Relaxed structures from a DFT study of C2H4 adsorbed on Al/Ni-terminated NiAl(110) precovered with 4.3 CN per nm²

They can include metastable forms and reference structures, such as a clean host or a free molecule. Learned potentials proposed many of the starting structures, and made any amorphous part.

A slab (Al32C6H4N4Ni32), relaxed in rev-vdW-DF2 with the first 32 atoms held:
78
Lattice="9.9787 0 0 -3.3262 9.408 0 0 0 22.5" pbc="T T F"
Ni 0 0 6
Al 2.495 0 6
Ni 4.989 0 6
Al 7.484 0 6
Al -0.832 2.352 6
Ni 1.663 2.352 6
Al 4.158 2.352 6
Ni 6.652 2.352 6
Ni -1.663 4.704 6
Al 0.832 4.704 6
Ni 3.326 4.704 6
Al 5.821 4.704 6
Al -2.495 7.056 6
Ni 0 7.056 6
Al 2.495 7.056 6
Ni 4.989 7.056 6
Al 0.832 1.176 8.037
Ni 3.326 1.176 8.037
Al 5.821 1.176 8.037
Ni 8.316 1.176 8.037
Ni 0 3.528 8.037
Al 2.495 3.528 8.037
Ni 4.989 3.528 8.037
Al 7.484 3.528 8.037
Al -0.832 5.88 8.037
Ni 1.663 5.88 8.037
Al 4.158 5.88 8.037
Ni 6.653 5.88 8.037
Ni -1.663 8.232 8.037
Al 0.832 8.232 8.037
Ni 3.326 8.232 8.037
Al 5.821 8.232 8.037
Al 7.474 0.017 10.023
Al 9.137 2.347 10.042
Al 4.154 2.376 10.034
Al 0.824 4.708 10.036
Al 2.506 7.057 10.025
Ni 4.994 7.068 10.044
Al -0.842 9.398 9.982
Ni 0.008 0.006 10.092
Ni 4.976 0.007 10.102
Ni 6.633 2.371 10.099
Ni -1.64 4.701 10.072
Ni 3.31 4.684 10.12
Al 5.838 4.731 10.092
Al 7.463 7.024 10.062
Ni -0.008 7.051 10.111
Ni 1.674 2.352 10.152
Ni 3.297 1.13 11.892
Ni -1.68 8.24 11.933
Ni 0.003 3.472 12.035
Ni 1.764 5.896 11.977
Ni 3.375 8.188 11.978
Al 5.851 8.178 12.05
Ni 8.366 1.127 12.058
Al 5.745 1.214 12.102
Ni 5.063 3.503 12.053
Al 7.52 3.52 12.096
Al -0.934 5.939 12.106
Al 4.18 5.898 12.079
Al 0.943 8.155 12.139
Al 0.77 1.202 12.196
Al 2.468 3.535 12.203
Ni 6.628 5.866 12.323
C 0.452 4.707 13.303
C 7.348 0.378 13.377
C -0.347 9.062 13.355
N 1.983 0.363 13.518
C 4.128 3.399 13.633
N 0.425 5.848 13.748
N 6.25 0.062 13.814
N 3.124 3.395 14.283
C 7.086 5.465 14.306
C 5.953 6.319 14.259
H 4.974 5.912 14.537
H 6.925 4.421 14.593
H -1.936 5.877 14.633
H 6.08 7.365 14.559

A slab (Al32C6H4N4Ni32), relaxed in rev-vdW-DF2 with the first 32 atoms held:
78
Lattice="9.9787 0 0 -3.3262 9.408 0 0 0 22.5" pbc="T T F"
Ni 0 0 6
Al 2.495 0 6
Ni 4.989 0 6
Al 7.484 0 6
Al -0.832 2.352 6
Ni 1.663 2.352 6
Al 4.158 2.352 6
Ni 6.652 2.352 6
Ni -1.663 4.704 6
Al 0.832 4.704 6
Ni 3.326 4.704 6
Al 5.821 4.704 6
Al -2.495 7.056 6
Ni 0 7.056 6
Al 2.495 7.056 6
Ni 4.989 7.056 6
Al 0.832 1.176 8.037
Ni 3.326 1.176 8.037
Al 5.821 1.176 8.037
Ni 8.316 1.176 8.037
Ni 0 3.528 8.037
Al 2.495 3.528 8.037
Ni 4.989 3.528 8.037
Al 7.484 3.528 8.037
Al -0.832 5.88 8.037
Ni 1.663 5.88 8.037
Al 4.158 5.88 8.037
Ni 6.653 5.88 8.037
Ni -1.663 8.232 8.037
Al 0.832 8.232 8.037
Ni 3.326 8.232 8.037
Al 5.821 8.232 8.037
Al 2.491 0.01 10.014
Al 7.51 0.001 10.03
Al 4.185 2.349 10.018
Al -0.816 2.355 10.029
Al 0.831 4.713 10.017
Al 2.477 7.03 9.999
Ni 6.667 2.319 10.097
Ni -1.641 4.723 10.065
Ni 3.319 4.674 10.131
Al 5.846 4.727 10.058
Al 7.448 7.024 10.054
Ni -0.017 7.063 10.133
Ni 4.984 7.059 10.08
Ni 1.643 9.406 10.088
Ni 6.655 9.398 10.124
Ni 1.714 2.387 10.191
Ni 3.337 1.182 11.945
Ni 5.05 3.562 11.942
Ni -1.73 8.215 11.91
Ni 3.304 8.162 11.883
Al 7.5 3.52 12.042
Ni -0.029 3.559 11.971
Ni 1.704 5.906 11.987
Al 5.921 1.071 12.118
Al 0.752 1.235 12.127
Ni 8.307 1.226 12.056
Al -0.995 5.948 12.136
Al 4.162 5.904 12.105
Al 5.807 8.18 12.147
Al 0.924 8.178 12.183
Al 2.514 3.558 12.273
Ni 6.58 5.839 12.307
C -0.475 9.023 13.347
C 4.731 2.053 13.353
C 0.318 5.103 13.363
N 1.826 0.284 13.498
C 8.5 0.286 13.616
N 3.774 2.79 13.582
N 1.282 4.373 13.596
C 5.764 5.607 14.244
N 5.483 8.728 14.249
C 7.141 5.948 14.302
H 5.464 4.583 14.47
H 5.047 6.377 14.55
H 7.857 5.177 14.603
H 7.409 6.963 14.602

A slab (Al32C6H4N4Ni32), relaxed in rev-vdW-DF2 with the first 32 atoms held:
78
Lattice="9.9787 0 0 -3.3262 9.408 0 0 0 22.5" pbc="T T F"
Ni 0 0 6
Al 2.495 0 6
Ni 4.989 0 6
Al 7.484 0 6
Al -0.832 2.352 6
Ni 1.663 2.352 6
Al 4.158 2.352 6
Ni 6.652 2.352 6
Ni -1.663 4.704 6
Al 0.832 4.704 6
Ni 3.326 4.704 6
Al 5.821 4.704 6
Al -2.495 7.056 6
Ni 0 7.056 6
Al 2.495 7.056 6
Ni 4.989 7.056 6
Al 0.832 1.176 8.037
Ni 3.326 1.176 8.037
Al 5.821 1.176 8.037
Ni 8.316 1.176 8.037
Ni 0 3.528 8.037
Al 2.495 3.528 8.037
Ni 4.989 3.528 8.037
Al 7.484 3.528 8.037
Al -0.832 5.88 8.037
Ni 1.663 5.88 8.037
Al 4.158 5.88 8.037
Ni 6.653 5.88 8.037
Ni -1.663 8.232 8.037
Al 0.832 8.232 8.037
Ni 3.326 8.232 8.037
Al 5.821 8.232 8.037
Al 2.504 0.009 10.008
Al 9.15 2.335 10.029
Al 4.167 2.355 10.011
Al 0.825 4.713 10.022
Al 7.467 7.01 10.048
Al 2.506 7.059 10.031
Al 4.179 9.393 10.033
Ni 1.671 2.349 10.139
Ni 6.655 2.331 10.102
Ni -1.649 4.691 10.092
Ni 3.314 4.689 10.076
Al 5.848 4.73 10.06
Ni 0 7.068 10.109
Ni 4.999 7.075 10.073
Ni 6.664 9.365 10.132
Ni 4.996 0.013 10.16
Ni 3.358 1.174 11.944
Ni 5.028 3.57 11.933
Ni -1.647 8.188 11.912
Ni 8.32 1.231 12.008
Ni 0.036 3.457 12.019
Ni 1.744 5.896 11.994
Ni 3.31 8.227 12.047
Al 7.535 3.519 12.113
Al 2.474 3.574 12.127
Al -0.874 5.907 12.061
Al 4.157 5.885 12.06
Al 0.768 1.185 12.155
Al 5.9 1.161 12.158
Al 5.933 8.095 12.154
Al 0.909 8.163 12.179
Ni 6.673 5.79 12.303
C 0.456 4.666 13.325
C 2.026 0.226 13.378
C 3.789 2.729 13.377
C 4.312 9.027 13.351
N 4.82 2.074 13.55
N -0.339 8.885 13.537
N 0.348 5.798 13.784
N 5.408 9.314 13.816
C 6.95 4.941 14.211
C 6.515 6.3 14.29
H 6.233 4.159 14.477
H 7.979 4.724 14.518
H 5.494 6.506 14.624
H 7.239 7.058 14.6

A slab (Al32C6H4N4Ni32), relaxed in rev-vdW-DF2 with the first 32 atoms held:
78
Lattice="9.9787 0 0 -3.3262 9.408 0 0 0 22.5" pbc="T T F"
Ni 0 0 6
Al 2.495 0 6
Ni 4.989 0 6
Al 7.484 0 6
Al -0.832 2.352 6
Ni 1.663 2.352 6
Al 4.158 2.352 6
Ni 6.652 2.352 6
Ni -1.663 4.704 6
Al 0.832 4.704 6
Ni 3.326 4.704 6
Al 5.821 4.704 6
Al -2.495 7.056 6
Ni 0 7.056 6
Al 2.495 7.056 6
Ni 4.989 7.056 6
Al 0.832 1.176 8.037
Ni 3.326 1.176 8.037
Al 5.821 1.176 8.037
Ni 8.316 1.176 8.037
Ni 0 3.528 8.037
Al 2.495 3.528 8.037
Ni 4.989 3.528 8.037
Al 7.484 3.528 8.037
Al -0.832 5.88 8.037
Ni 1.663 5.88 8.037
Al 4.158 5.88 8.037
Ni 6.653 5.88 8.037
Ni -1.663 8.232 8.037
Al 0.832 8.232 8.037
Ni 3.326 8.232 8.037
Al 5.821 8.232 8.037
Al 7.499 0.02 10.001
Al 9.129 2.348 10.021
Al 4.146 2.359 10.014
Al 0.834 4.697 10.024
Al 2.502 7.038 10.03
Al -0.829 9.392 10.019
Ni 0.023 0.013 10.123
Ni 4.97 0.027 10.094
Ni 6.638 2.366 10.145
Ni 3.331 4.709 10.124
Al 5.835 4.749 10.056
Ni 8.306 4.679 10.07
Al 7.464 7.025 10.056
Ni 0.034 7.062 10.091
Ni 4.981 7.056 10.089
Ni 1.644 2.304 10.168
Ni 3.327 1.173 11.948
Ni 5.001 3.585 11.918
Ni -1.691 8.169 11.938
Ni 3.372 8.281 11.894
Ni 8.285 1.123 11.998
Ni -0.043 3.56 11.959
Al -0.82 5.887 12.032
Al 2.383 3.592 12.119
Al 7.397 3.656 12.147
Ni 1.613 5.888 12.055
Al 0.952 8.176 12.12
Al 5.788 8.227 12.114
Al 5.874 1.115 12.184
Al 0.811 1.151 12.229
Al 4.205 5.89 12.155
Ni 6.665 5.958 12.3
C -0.49 2.104 13.428
C 3.74 2.792 13.354
C -0.377 8.962 13.353
N 4.761 2.117 13.507
N 1.945 0.228 13.57
N 8.483 2.796 13.552
C 2.562 6.021 13.615
C 6.613 6.804 14.24
C 6.759 5.393 14.294
N 3.573 6.036 14.253
H -2.502 7.432 14.462
H 5.897 4.796 14.6
H 7.728 4.979 14.59
H 5.648 7.219 14.55

A slab (Al32C6H4N4Ni32), relaxed in rev-vdW-DF2 with the first 32 atoms held:
78
Lattice="9.9787 0 0 -3.3262 9.408 0 0 0 22.5" pbc="T T F"
Ni 0 0 6
Al 2.495 0 6
Ni 4.989 0 6
Al 7.484 0 6
Al -0.832 2.352 6
Ni 1.663 2.352 6
Al 4.158 2.352 6
Ni 6.652 2.352 6
Ni -1.663 4.704 6
Al 0.832 4.704 6
Ni 3.326 4.704 6
Al 5.821 4.704 6
Al -2.495 7.056 6
Ni 0 7.056 6
Al 2.495 7.056 6
Ni 4.989 7.056 6
Al 0.832 1.176 8.037
Ni 3.326 1.176 8.037
Al 5.821 1.176 8.037
Ni 8.316 1.176 8.037
Ni 0 3.528 8.037
Al 2.495 3.528 8.037
Ni 4.989 3.528 8.037
Al 7.484 3.528 8.037
Al -0.832 5.88 8.037
Ni 1.663 5.88 8.037
Al 4.158 5.88 8.037
Ni 6.653 5.88 8.037
Ni -1.663 8.232 8.037
Al 0.832 8.232 8.037
Ni 3.326 8.232 8.037
Al 5.821 8.232 8.037
Al 2.504 0.014 10.015
Al -0.837 2.37 10.019
Al 0.819 4.7 10.031
Al -2.488 7.054 10.006
Al 2.517 7.055 10.04
Al 4.153 9.399 10.009
Ni 1.629 2.345 10.096
Al 4.169 2.389 10.056
Ni 6.656 2.357 10.078
Ni 3.328 4.735 10.091
Al 5.788 4.668 10.056
Ni 8.284 4.696 10.123
Ni 4.999 7.054 10.142
Ni -3.302 9.388 10.091
Ni 1.664 9.402 10.107
Ni 0.011 7.072 10.152
Ni 3.354 1.243 11.939
Ni 8.296 1.167 11.898
Ni 6.647 5.833 11.906
Ni -1.631 8.218 11.928
Al 2.458 3.542 12.049
Ni 1.622 5.866 12.025
Ni 3.34 8.355 12.02
Al 0.757 1.204 12.141
Al 5.847 1.199 12.12
Ni 0.025 3.486 12.059
Al 7.402 3.513 12.148
Al -0.773 5.801 12.136
Al 4.254 5.785 12.154
Al 0.913 8.22 12.155
Al 5.755 8.318 12.182
Ni 4.93 3.465 12.297
C 2.113 0.364 13.346
C 2.602 6.738 13.303
C 7.004 7.278 13.35
N -2.015 6.521 13.497
N -0.195 9.101 13.534
C -0.939 3.379 13.612
N 3.704 7.026 13.764
C 4.977 2.633 14.237
N 8.019 3.379 14.236
C 4.818 4.043 14.29
H 4.118 1.998 14.457
H 5.944 2.226 14.552
H 3.847 4.448 14.593
H 5.674 4.65 14.593

A slab (Al32C4N4Ni32), relaxed in rev-vdW-DF2 with the first 32 atoms held:
72
Lattice="9.9787 0 0 -3.3262 9.408 0 0 0 22.5" pbc="T T F"
Ni 0 0 6
Al 2.495 0 6
Ni 4.989 0 6
Al 7.484 0 6
Al -0.832 2.352 6
Ni 1.663 2.352 6
Al 4.158 2.352 6
Ni 6.652 2.352 6
Ni -1.663 4.704 6
Al 0.832 4.704 6
Ni 3.326 4.704 6
Al 5.821 4.704 6
Al -2.495 7.056 6
Ni 0 7.056 6
Al 2.495 7.056 6
Ni 4.989 7.056 6
Al 0.832 1.176 8.037
Ni 3.326 1.176 8.037
Al 5.821 1.176 8.037
Ni 8.316 1.176 8.037
Ni 0 3.528 8.037
Al 2.495 3.528 8.037
Ni 4.989 3.528 8.037
Al 7.484 3.528 8.037
Al -0.832 5.88 8.037
Ni 1.663 5.88 8.037
Al 4.158 5.88 8.037
Ni 6.653 5.88 8.037
Ni -1.663 8.232 8.037
Al 0.832 8.232 8.037
Ni 3.326 8.232 8.037
Al 5.821 8.232 8.037
Al 2.485 0.007 10.019
Al 7.51 0.001 10.041
Al -0.815 2.35 10.038
Al 4.193 2.357 10.035
Ni -1.634 4.707 10.04
Al 0.833 4.712 10.02
Al 5.822 4.689 10.007
Al 2.485 7.035 10.009
Al 7.471 7.044 10.013
Ni 4.977 7.074 10.042
Ni 4.97 0.005 10.095
Ni 6.68 2.322 10.117
Ni 3.311 4.678 10.128
Ni 0 7.062 10.127
Ni 6.642 9.383 10.138
Ni 1.719 2.387 10.194
Ni 3.334 1.178 11.942
Ni 6.61 5.835 11.933
Ni -1.742 8.181 11.925
Ni 3.323 8.164 11.899
Ni -0.023 3.548 11.968
Ni 5.076 3.615 11.989
Ni 1.707 5.903 11.982
Al 5.923 1.078 12.124
Al 0.746 1.221 12.126
Ni 8.301 1.231 12.06
Al 7.498 3.563 12.121
Al 4.184 5.901 12.121
Al -1.001 5.94 12.151
Al 0.931 8.174 12.183
Al 2.522 3.561 12.275
Al 5.833 8.088 12.252
C -0.475 9.015 13.342
C 4.732 2.057 13.356
C 0.324 5.103 13.355
N 1.84 0.295 13.481
C 8.474 0.273 13.611
N 3.767 2.779 13.576
N 1.283 4.367 13.587
N 5.437 8.709 14.248
